Relaxed structures from a DFT study of interstitial H near the interface of amorphous HfO2 on amorphous InGa3Zn2O8

They can include metastable forms and reference structures, such as a clean host or a free molecule. Learned potentials proposed many of the starting structures, and made any amorphous part.

A periodic cell (Ga30HHf40In10O160Zn20, charge +1), relaxed in r2SCAN:
261
Lattice="11 0 0 0 11 0 0 0 25.96" pbc="T T T"
O 6.285 8.387 0.004
Ga 0.864 4.838 0.197
O 0.627 1.325 0.377
Ga 1.81 9.354 0.55
O 4.517 5.732 0.731
O 4.278 10.981 0.659
O 0.507 8.073 0.836
O 3.444 8.449 0.907
Zn 4.77 1.881 0.981
O 10.274 5.83 0.952
In 9.734 2.429 1.087
O 7.698 9.955 1.319
Zn 7.283 0.844 1.71
O 1.831 5.508 1.679
O 7.178 5.854 1.709
Zn 7.078 7.962 1.778
In 9.791 9.801 1.819
O 1.051 10.366 1.942
Ga 1.407 1.29 2.124
O 6.221 2.612 2.137
Zn 5.708 4.564 2.073
Ga 4.499 9.765 2.088
O 3.16 2.021 2.174
Ga 0.509 6.775 2.272
O 9.025 7.775 2.333
O 0.595 3.033 2.375
O 9.344 0.85 2.462
Ga 8.896 5.605 2.523
In 3.469 6.757 2.454
O 8.904 3.717 2.553
Zn 2.629 3.834 2.696
O 5.231 8.069 2.852
O 5.772 0.049 2.977
O 1.715 7.852 3.16
O 4.239 4.888 3.373
O 3.354 10.158 3.486
Zn 7.554 2.861 3.614
O 10.591 5.798 3.563
Zn 4.062 1.008 3.694
Ga 1.514 9.66 3.728
Ga 0.16 4.067 3.875
O 10.307 9.633 3.987
O 1.177 0.756 4.064
O 8.178 6.04 4.29
In 10.086 0.79 4.49
In 9.056 7.943 4.484
Ga 6.747 10.639 4.46
O 1.893 4.255 4.571
Ga 5.448 7.867 4.701
O 7.097 8.875 4.698
O 8.02 0.968 4.921
O 3.474 6.886 4.87
O 10.235 2.958 5.02
O 6.623 3.536 5.109
Ga 3.464 5.036 5.156
O 3.695 1.978 5.254
Ga 7.217 5.178 5.546
O 1.623 9.323 5.594
O 5.891 6.418 5.709
O 5.872 0.236 5.971
In 1.909 1.266 6
Ga 2.752 8.016 6.106
Zn 5.069 2.901 6.161
O 4.569 8.683 6.336
O 9.722 7.906 6.458
O 10.811 0.333 6.552
Ga 7.452 1.12 6.74
Zn 0.003 9.326 6.653
Ga 10.44 3.39 6.785
O 4.077 4.524 6.84
Ga 4.733 10.377 7.093
O 1.058 2.665 7.305
O 10.532 5.14 7.275
O 7.936 5.179 7.277
O 3.038 0.038 7.383
Zn 5.632 7.221 7.394
O 6.31 2.319 7.574
O 9.087 2.312 7.565
Ga 9.133 6.593 7.599
O 2.037 7.412 7.693
O 8.3 10.758 7.758
Ga 9.918 0.624 8.197
Zn 0.952 5.851 8.23
O 7.383 7.623 8.233
O 0.399 9.814 8.64
O 5.758 10.374 8.616
In 7.697 3.591 8.673
Ga 4.204 4.658 8.767
Ga 7.441 9.412 8.797
O 4.544 6.646 8.884
Ga 2.194 10.347 8.871
Zn 1.759 2.656 9.015
O 3.762 2.868 9.148
Zn 5.454 1.553 9.164
O 10.203 6.888 9.199
Ga 2.844 7.388 9.427
O 3.45 9.176 9.55
O 6.017 4.607 9.594
O 2.366 5.46 9.583
O 1.947 0.777 9.961
O 9.909 0.991 10.036
Ga 10.738 8.677 9.98
O 7.189 2.017 10.084
In 6.337 6.636 10.143
O 8.959 9.32 10.057
O 8.868 4.147 10.455
O 6.434 8.826 10.477
O 1.344 7.831 10.596
Ga 4.872 9.909 10.601
Ga 9.581 5.852 10.653
O 4.846 0.728 10.769
O 1.13 3.152 10.758
Ga 8.314 0.897 11.017
Zn 0.495 0.435 11.133
In 3.306 2.007 11.2
O 8.171 6.852 11.189
Ga 1.849 4.818 11.391
Zn 7.19 3.432 11.536
Ga 7.98 8.823 11.597
O 3.544 4.04 11.683
O 10.986 5.339 11.694
O 0.067 9.595 11.845
O 5.138 6.683 11.864
In 10.262 3.139 12.01
O 7.784 10.598 12.239
O 4.52 9.438 12.34
O 8.309 2.059 12.512
Ga 4.743 5.066 12.523
Ga 1.149 8.052 12.486
O 10.967 1.295 12.804
O 2.113 6.327 12.819
O 2.79 0.946 12.909
O 6.254 4.138 12.973
H 7.719 7.102 12.983
Zn 5.576 8.104 13.158
O 1.284 3.714 13.34
O 7.612 8.018 13.31
O 10.605 7.419 13.423
Zn 10.362 10.445 13.446
Zn 3.445 10.242 13.613
O 9.702 4.189 13.802
Hf 0.264 5.494 13.87
O 2.128 8.628 14.037
Hf 7.418 0.826 14.113
Hf 1.553 1.933 14.111
O 4.307 5.255 14.366
O 5.728 2.026 14.715
Hf 3.173 6.922 14.714
O 8.92 10.652 14.742
Zn 9.28 7.648 14.803
O 4.925 7.953 14.953
O 0.533 10.806 15.04
Hf 5.742 4.023 15.05
O 8.463 2.121 15.346
O 6.127 10.601 15.25
O 1.667 5.667 15.369
O 3.02 2.432 15.498
O 3.301 10.577 15.515
O 7.335 5.058 15.59
O 10.102 5.927 15.625
O 0.376 2.206 15.758
Hf 9.139 4.08 15.816
Hf 9.941 0.841 16.119
Hf 4.594 0.988 16.122
O 7.986 7.976 16.123
Hf 1.577 9.477 16.147
Hf 6.153 8.873 16.442
O 2.69 7.683 16.596
O 10.952 8.115 16.642
O 5.401 3.94 17.028
O 10.965 4.125 17.069
Hf 0.696 6.213 17.098
Hf 1.822 2.996 17.157
O 5.482 7.178 17.531
O 10.113 10.386 17.516
O 5.944 1.199 17.611
O 8.437 4.269 17.715
Hf 6.84 5.61 17.814
Hf 9.115 8.518 17.794
O 9.516 1.839 17.884
O 3.491 1.875 17.89
O 4.914 9.713 17.903
O 7.463 9.69 17.933
O 2.129 10.119 17.883
O 2.189 4.835 18.014
Hf 3.678 8.075 18.44
O 1.036 1.788 18.562
O 8.227 6.849 18.668
Hf 5.268 2.837 18.808
Hf 10.054 3.652 18.909
O 10.745 5.772 18.906
O 1.646 7.514 18.967
Hf 6.408 10.955 19.244
Hf 10.077 0.435 19.266
Hf 2.667 0.505 19.327
O 6.067 4.761 19.423
O 10.14 8.435 19.555
O 3.837 6.462 19.679
O 6.914 2.088 19.794
Hf 1.781 5.624 19.931
O 4.623 0.931 19.991
O 3.246 9.416 20.084
O 8.368 10.808 20.123
O 0.776 10.787 20.181
O 0.725 3.908 20.32
O 8.842 4.53 20.259
O 4.179 3.441 20.434
O 9.852 2.094 20.47
Hf 9.463 6.497 20.456
Hf 0.972 8.773 20.526
O 6.138 9.752 20.94
O 2.355 1.614 21.131
Hf 4.741 5.319 21.19
Hf 7.614 3.248 21.291
O 0.413 6.788 21.268
O 8.052 7.686 21.31
Hf 0.552 2.303 21.545
O 2.659 5.587 21.75
Hf 8.107 9.627 21.816
Hf 4.366 9.042 21.869
O 10.274 9.468 21.935
Hf 4.202 2.011 22.009
O 6.641 4.896 21.981
O 5.295 7.178 22.016
O 2.283 8.433 22.152
O 6.223 2.134 22.498
O 9.145 5.719 22.466
O 4.214 10.96 22.516
O 8.701 2.814 22.941
O 4.243 3.972 22.904
Hf 7.239 6.674 22.946
O 0.476 3.486 23.133
Hf 1.629 6.754 23.087
O 0.426 0.936 23.23
O 7.205 8.701 23.491
O 8.671 10.761 23.49
Hf 10.666 10.149 23.747
Hf 9.648 4.385 23.882
O 3.167 1.715 24.017
O 0.327 8.197 23.969
O 4.278 8.919 24.011
Hf 7.102 2.194 24.404
O 3.102 6.355 24.407
O 0.312 5.786 24.52
O 5.795 5.958 24.463
Hf 3.92 10.858 24.555
O 6.065 0.305 24.682
Hf 1.267 2.177 24.668
O 8.478 6.561 24.731
Hf 4.14 4.475 24.793
O 1.916 10.289 24.948
O 8.024 3.922 25.064
Hf 7.495 9.956 25.151
O 5.421 2.995 25.4
Hf 10.187 7.351 25.398
Hf 4.635 7.452 25.354
O 10.669 3.491 25.526
O 2.329 3.816 25.481
O 9.598 9.41 25.503
Zn 7.197 5.479 25.811
O 8.204 1.272 25.882

A periodic cell (Ga30HHf40In10O160Zn20, charge +1), relaxed in r2SCAN:
261
Lattice="11 0 0 0 11 0 0 0 25.96" pbc="T T T"
O 6.288 8.376 0.004
Ga 0.862 4.828 0.205
O 0.621 1.319 0.374
Ga 1.808 9.342 0.548
O 4.512 5.723 0.737
O 4.274 10.98 0.66
O 0.524 8.046 0.825
O 3.446 8.445 0.911
Zn 4.764 1.88 0.981
O 10.269 5.818 0.959
In 9.721 2.431 1.082
O 7.687 9.952 1.324
Zn 7.274 0.846 1.708
O 1.829 5.501 1.688
O 7.176 5.852 1.708
Zn 7.077 7.958 1.778
In 9.782 9.807 1.816
O 1.04 10.359 1.933
Ga 1.4 1.291 2.117
O 6.213 2.613 2.14
Zn 5.703 4.566 2.076
Ga 4.494 9.765 2.089
O 3.155 2.02 2.175
Ga 0.504 6.77 2.275
O 9.029 7.773 2.326
O 0.588 3.035 2.369
O 9.334 0.853 2.458
Ga 8.891 5.6 2.525
In 3.463 6.757 2.458
O 8.893 3.714 2.554
Zn 2.63 3.832 2.699
O 5.228 8.069 2.852
O 5.764 0.052 2.976
O 1.705 7.851 3.165
O 4.237 4.889 3.38
O 3.345 10.158 3.484
Zn 7.541 2.867 3.621
O 10.583 5.797 3.568
Zn 4.053 1.009 3.698
Ga 1.502 9.665 3.718
Ga 0.159 4.066 3.873
O 10.298 9.64 3.98
O 1.17 0.761 4.053
O 8.164 6.045 4.29
In 10.08 0.797 4.483
In 9.053 7.946 4.474
Ga 6.745 10.646 4.455
O 1.891 4.251 4.573
Ga 5.452 7.874 4.698
O 7.096 8.883 4.691
O 8.017 0.973 4.923
O 3.466 6.888 4.867
O 10.229 2.961 5.016
O 6.611 3.547 5.116
Ga 3.458 5.039 5.16
O 3.69 1.971 5.266
Ga 7.205 5.189 5.554
O 1.61 9.341 5.584
O 5.883 6.434 5.721
O 5.87 0.244 5.965
In 1.897 1.26 5.997
Ga 2.739 8.032 6.083
Zn 5.06 2.904 6.175
O 4.555 8.697 6.324
O 9.72 7.913 6.446
O 10.804 0.343 6.542
Zn 10.992 9.339 6.647
Ga 7.455 1.116 6.745
Ga 10.433 3.394 6.78
O 4.076 4.54 6.847
Ga 4.721 10.392 7.082
O 1.051 2.669 7.299
O 10.523 5.149 7.257
O 7.923 5.194 7.287
O 3.019 0.031 7.385
Zn 5.59 7.25 7.395
O 6.312 2.317 7.577
O 9.089 2.317 7.57
Ga 9.129 6.602 7.584
O 2.025 7.438 7.674
O 8.304 10.768 7.783
Ga 9.932 0.626 8.206
Zn 0.931 5.876 8.217
O 7.366 7.656 8.211
O 0.366 9.851 8.643
O 5.75 10.396 8.597
In 7.692 3.59 8.673
Ga 4.197 4.666 8.777
Ga 7.419 9.435 8.826
O 4.535 6.67 8.925
Ga 2.178 10.36 8.884
Zn 1.752 2.674 9.004
O 3.764 2.866 9.123
Zn 5.481 1.498 9.16
O 10.19 6.911 9.177
Ga 2.808 7.409 9.408
O 6.013 4.624 9.58
O 2.346 5.481 9.559
O 3.425 9.187 9.583
O 1.943 0.797 9.962
O 9.915 1.018 10.049
Ga 10.692 8.712 9.985
O 7.181 2.033 10.097
In 6.401 6.648 10.056
O 8.918 9.351 10.119
O 8.871 4.156 10.45
O 6.396 8.824 10.468
Ga 9.581 5.871 10.645
O 1.3 7.853 10.567
Ga 4.843 9.884 10.665
O 4.835 0.707 10.77
O 1.174 3.168 10.766
Ga 8.305 0.889 11.002
In 3.333 2.049 11.15
O 8.169 6.858 11.148
Zn 0.502 0.48 11.155
Ga 1.86 4.862 11.394
Zn 7.233 3.451 11.549
O 3.598 4.123 11.581
O 10.989 5.344 11.672
Ga 7.92 8.78 11.656
O 0.09 9.644 11.842
In 10.295 3.15 11.99
O 5.393 6.635 11.979
O 7.662 10.657 12.221
O 4.459 9.399 12.399
O 8.388 2.072 12.493
Ga 1.128 8.071 12.462
Ga 4.775 5.014 12.562
H 6.132 6.909 12.572
O 2.145 6.387 12.761
O 2.868 1.048 12.91
O 0.056 1.34 12.856
O 6.229 4.017 13.01
O 1.379 3.826 13.311
O 7.496 8.15 13.319
O 10.566 7.445 13.37
Zn 10.4 10.431 13.468
Zn 3.282 10.277 13.573
Zn 5.842 9.069 13.658
O 9.768 4.186 13.794
Hf 0.257 5.57 13.852
O 2.103 8.646 14.033
Hf 7.485 0.895 14.081
Hf 1.648 2.071 14.082
O 4.305 5.269 14.359
Zn 8.919 7.532 14.514
Hf 3.224 6.989 14.682
O 8.926 10.696 14.722
O 5.797 1.995 14.778
O 4.938 7.988 15.021
Hf 5.679 3.991 15.104
O 6.143 10.507 15.142
O 0.486 10.693 15.074
O 8.558 2.16 15.327
O 1.675 5.742 15.322
O 3.154 2.536 15.483
O 3.276 10.614 15.499
O 7.282 5.043 15.591
O 10.072 5.977 15.585
O 0.55 2.099 15.778
Hf 9.12 4.139 15.783
Hf 9.995 0.835 16.109
Hf 4.589 0.977 16.123
O 7.985 7.921 16.144
Hf 1.572 9.444 16.18
Hf 6.177 8.815 16.541
O 2.729 7.679 16.601
O 0.013 8.095 16.731
O 10.969 4.098 16.996
O 5.398 3.926 17.077
Hf 0.702 6.19 17.066
Hf 1.871 2.987 17.167
O 10.107 10.373 17.512
O 5.953 1.151 17.605
O 5.5 7.147 17.579
O 8.453 4.252 17.701
Hf 6.857 5.577 17.848
Hf 9.164 8.477 17.757
O 3.507 1.831 17.87
O 9.557 1.82 17.88
O 2.148 10.113 17.901
O 2.186 4.832 18
O 4.931 9.686 17.957
O 7.497 9.667 17.955
Hf 3.672 8.056 18.465
O 1.071 1.82 18.593
O 8.243 6.826 18.674
Hf 5.28 2.798 18.83
Hf 10.083 3.634 18.884
O 10.756 5.749 18.884
O 1.662 7.509 18.994
Hf 10.061 0.408 19.271
Hf 2.666 0.494 19.339
Hf 6.415 10.923 19.257
O 6.101 4.714 19.459
O 10.141 8.421 19.559
O 3.843 6.424 19.678
O 6.928 2.058 19.793
Hf 1.783 5.616 19.932
O 4.626 0.921 19.995
O 3.244 9.405 20.105
O 8.365 10.797 20.147
O 8.86 4.506 20.24
O 0.77 10.777 20.176
O 0.728 3.904 20.326
O 4.173 3.423 20.432
Hf 9.468 6.479 20.446
O 9.857 2.081 20.46
Hf 0.967 8.764 20.537
O 6.14 9.732 20.954
O 2.354 1.596 21.148
Hf 4.739 5.299 21.205
Hf 7.622 3.244 21.278
O 0.414 6.772 21.266
O 8.059 7.668 21.314
Hf 0.551 2.294 21.54
O 2.659 5.576 21.754
Hf 8.113 9.607 21.827
Hf 4.364 9.027 21.881
O 10.279 9.46 21.941
Hf 4.201 1.998 22.017
O 6.643 4.88 21.996
O 5.294 7.162 22.019
O 2.279 8.42 22.166
O 6.223 2.124 22.49
O 9.145 5.695 22.454
O 4.213 10.949 22.522
O 8.697 2.808 22.938
O 4.24 3.96 22.907
Hf 7.244 6.656 22.945
O 0.471 3.477 23.132
Hf 1.625 6.739 23.091
O 0.423 0.928 23.231
O 7.213 8.683 23.501
O 8.674 10.747 23.499
Hf 10.67 10.14 23.755
Hf 9.644 4.379 23.883
O 3.165 1.706 24.023
O 0.316 8.183 23.97
O 4.278 8.909 24.02
Hf 7.099 2.183 24.396
O 3.103 6.345 24.409
O 0.312 5.775 24.527
O 5.795 5.946 24.469
Hf 3.916 10.849 24.559
O 6.061 0.295 24.679
Hf 1.262 2.173 24.666
O 8.488 6.525 24.723
Hf 4.138 4.466 24.798
O 1.909 10.275 24.945
O 8.026 3.901 25.073
Hf 7.493 9.951 25.155
O 5.42 2.986 25.398
Hf 10.185 7.34 25.404
Hf 4.637 7.44 25.359
O 10.668 3.484 25.526
O 2.327 3.809 25.486
O 9.598 9.399 25.516
Zn 7.197 5.46 25.812
O 8.197 1.257 25.879

A periodic cell (Ga30HHf40In10O160Zn20, charge +1), relaxed in r2SCAN:
261
Lattice="11 0 0 0 11 0 0 0 25.96" pbc="T T T"
O 6.307 8.396 0.015
Ga 0.878 4.847 0.206
O 0.629 1.32 0.356
Ga 1.827 9.347 0.547
O 4.52 5.742 0.737
O 4.28 10.987 0.657
O 0.591 8.008 0.794
O 3.466 8.459 0.914
Zn 4.771 1.887 0.987
O 10.28 5.825 0.952
In 9.73 2.44 1.079
O 7.702 9.961 1.344
Zn 7.282 0.857 1.723
O 1.842 5.5 1.697
O 7.191 5.873 1.711
Zn 7.098 7.972 1.794
In 9.793 9.83 1.833
O 1.037 10.356 1.924
Ga 1.403 1.292 2.109
O 6.226 2.617 2.138
Zn 5.727 4.575 2.092
Ga 4.508 9.77 2.089
O 3.159 2.022 2.169
Ga 0.516 6.775 2.275
O 9.072 7.789 2.318
O 0.594 3.031 2.365
O 9.345 0.872 2.469
O 8.901 3.721 2.545
Ga 8.91 5.603 2.52
In 3.471 6.765 2.469
Zn 2.647 3.834 2.698
O 5.237 8.075 2.856
O 5.771 0.056 2.978
O 1.709 7.86 3.164
O 4.253 4.895 3.376
O 3.348 10.161 3.472
Zn 7.569 2.856 3.619
O 10.599 5.793 3.563
Zn 4.054 1.005 3.692
Ga 1.509 9.669 3.727
Ga 0.181 4.066 3.872
O 1.185 0.758 4.048
O 10.319 9.652 3.99
O 8.18 6.064 4.269
In 10.099 0.809 4.497
In 9.081 7.952 4.475
Ga 6.759 10.647 4.453
O 1.911 4.25 4.566
Ga 5.465 7.885 4.702
O 7.119 8.883 4.674
O 8.031 0.973 4.925
O 3.466 6.887 4.869
O 10.246 2.972 5.019
O 6.613 3.564 5.079
Ga 3.476 5.041 5.161
O 3.7 1.956 5.263
Ga 7.219 5.197 5.522
O 1.637 9.34 5.594
O 5.894 6.434 5.704
O 5.891 0.225 5.97
In 1.919 1.232 6.007
Zn 5.082 2.894 6.143
Ga 2.76 8.024 6.107
O 4.58 8.685 6.328
O 9.746 7.907 6.444
O 10.834 0.34 6.544
Zn 0.016 9.333 6.659
Ga 7.479 1.088 6.755
Ga 10.47 3.398 6.786
O 4.103 4.522 6.835
Ga 4.746 10.372 7.094
O 7.937 5.207 7.248
O 1.085 2.663 7.295
O 10.536 5.144 7.296
O 3.048 0.022 7.402
Zn 5.66 7.233 7.398
O 6.332 2.318 7.541
O 9.123 2.304 7.555
Ga 9.131 6.619 7.599
O 2.05 7.439 7.701
O 8.342 10.754 7.789
Ga 9.966 0.623 8.217
O 7.404 7.645 8.232
Zn 0.935 5.898 8.259
In 7.724 3.599 8.606
O 0.388 9.854 8.646
O 5.789 10.394 8.596
Ga 4.23 4.66 8.759
Ga 7.453 9.422 8.848
O 4.566 6.634 8.879
Ga 2.204 10.341 8.899
Zn 1.76 2.668 9.01
Zn 5.5 1.492 9.128
O 3.78 2.872 9.128
O 10.204 6.925 9.189
Ga 2.862 7.395 9.435
O 6.051 4.59 9.612
O 2.373 5.479 9.588
O 3.477 9.179 9.571
O 1.966 0.782 9.975
O 7.232 1.987 9.999
Ga 10.719 8.721 9.999
O 9.96 1.019 10.062
O 8.942 9.344 10.132
In 6.355 6.644 10.154
O 8.89 4.154 10.387
O 6.43 8.836 10.487
Ga 9.565 5.872 10.636
O 1.34 7.875 10.575
Ga 4.877 9.897 10.672
O 4.883 0.722 10.764
O 1.15 3.157 10.759
Ga 8.332 0.888 10.982
In 3.356 2.032 11.138
Zn 0.541 0.491 11.202
O 8.161 6.847 11.188
Zn 7.22 3.437 11.368
Ga 1.846 4.841 11.389
O 3.556 4.055 11.683
O 10.983 5.35 11.651
Ga 7.956 8.789 11.691
O 5.127 6.727 11.85
O 0.087 9.645 11.839
In 10.285 3.12 11.993
O 7.707 10.669 12.204
O 4.505 9.424 12.401
O 8.324 2.101 12.456
Ga 4.691 5.146 12.517
Ga 1.14 8.084 12.467
O 2.106 6.367 12.776
O 2.891 1.073 12.906
O 0.061 1.327 12.916
O 6.221 4.099 12.852
Zn 5.682 8.112 13.186
O 1.262 3.792 13.329
O 10.59 7.46 13.385
O 7.592 8.234 13.391
Zn 10.319 10.421 13.443
H 6.823 4.543 13.498
Zn 3.398 10.298 13.593
O 9.618 4.238 13.693
Hf 0.183 5.546 13.819
Hf 7.409 0.839 14.048
O 2.117 8.666 14.031
Hf 1.716 2.077 14.125
O 4.246 5.275 14.31
Zn 8.979 7.569 14.552
Hf 3.124 6.957 14.674
O 8.839 10.68 14.722
O 5.687 1.908 14.837
O 4.91 7.9 14.956
O 0.298 10.544 15.108
O 6.147 10.487 15.224
O 8.533 2.12 15.278
Hf 5.152 3.777 15.311
O 6.999 4.727 15.259
O 1.592 5.736 15.302
O 3.04 10.842 15.427
O 3.133 2.897 15.493
O 9.975 5.922 15.549
Hf 8.846 4.135 15.629
O 0.643 1.947 15.829
Hf 9.947 0.825 16.086
O 7.991 7.816 16.201
Hf 1.524 9.438 16.164
Hf 4.734 0.564 16.276
Hf 6.186 8.736 16.373
O 2.679 7.691 16.577
O 10.929 8.078 16.759
O 10.928 4.047 16.969
Hf 0.565 6.137 17.013
Hf 1.839 2.988 17.201
O 5.29 4.054 17.23
O 4.752 9.798 17.481
O 9.98 10.4 17.549
O 8.341 4.373 17.586
O 5.454 7.222 17.618
O 6.031 1.207 17.7
Hf 9.092 8.507 17.821
O 3.499 1.809 17.872
O 9.524 1.865 17.861
O 2.106 10.095 17.907
O 2.119 4.866 17.976
Hf 6.767 5.645 17.99
O 7.357 9.627 17.989
Hf 3.623 8.108 18.42
O 1.037 1.765 18.636
Hf 10.002 3.68 18.82
O 8.154 6.875 18.777
Hf 5.254 2.791 18.889
O 10.692 5.787 18.857
O 1.657 7.572 19.041
Hf 10.154 0.498 19.25
Hf 6.554 0.022 19.343
Hf 2.687 0.488 19.344
O 6.079 4.747 19.566
O 10.099 8.414 19.596
O 3.815 6.433 19.653
O 6.958 2.115 19.858
Hf 1.77 5.665 19.9
O 4.669 0.944 20.005
O 3.439 9.454 20.026
O 8.781 4.537 20.17
O 0.806 10.762 20.198
O 8.455 10.833 20.161
O 0.693 3.944 20.26
O 9.851 2.137 20.464
O 4.151 3.437 20.463
Hf 9.446 6.475 20.463
Hf 0.893 8.766 20.564
O 6.212 9.794 20.988
O 2.363 1.618 21.138
Hf 4.706 5.329 21.227
Hf 7.634 3.304 21.342
O 0.388 6.77 21.285
O 8.092 7.69 21.371
Hf 0.565 2.365 21.512
O 2.635 5.581 21.738
Hf 4.406 9.058 21.859
Hf 8.165 9.633 21.863
Hf 4.197 2.022 22.048
O 5.31 7.192 22.008
O 10.308 9.473 21.975
O 6.611 4.902 22.055
O 2.314 8.43 22.097
O 9.112 5.631 22.422
O 6.218 2.156 22.519
O 4.222 10.968 22.521
O 4.221 3.989 22.929
O 8.693 2.82 22.988
Hf 7.248 6.67 22.96
O 0.47 3.512 23.122
Hf 1.647 6.763 23.084
O 0.439 0.959 23.216
O 7.248 8.705 23.53
O 8.714 10.768 23.527
Hf 10.715 10.174 23.787
Hf 9.64 4.407 23.922
O 3.171 1.715 24.027
O 0.347 8.203 23.968
O 4.292 8.923 24.012
Hf 7.1 2.196 24.422
O 3.123 6.37 24.4
O 0.33 5.792 24.519
O 5.814 5.976 24.484
Hf 3.926 10.856 24.559
O 6.071 0.304 24.682
Hf 1.265 2.196 24.653
O 8.534 6.488 24.701
Hf 4.146 4.493 24.823
O 1.912 10.278 24.937
O 8.043 3.895 25.135
Hf 7.516 9.979 25.176
O 5.421 3.001 25.408
Hf 10.213 7.36 25.404
Hf 4.654 7.468 25.367
O 10.689 3.495 25.529
O 2.338 3.826 25.485
O 9.633 9.41 25.538
Zn 7.21 5.475 25.82
O 8.204 1.243 25.888
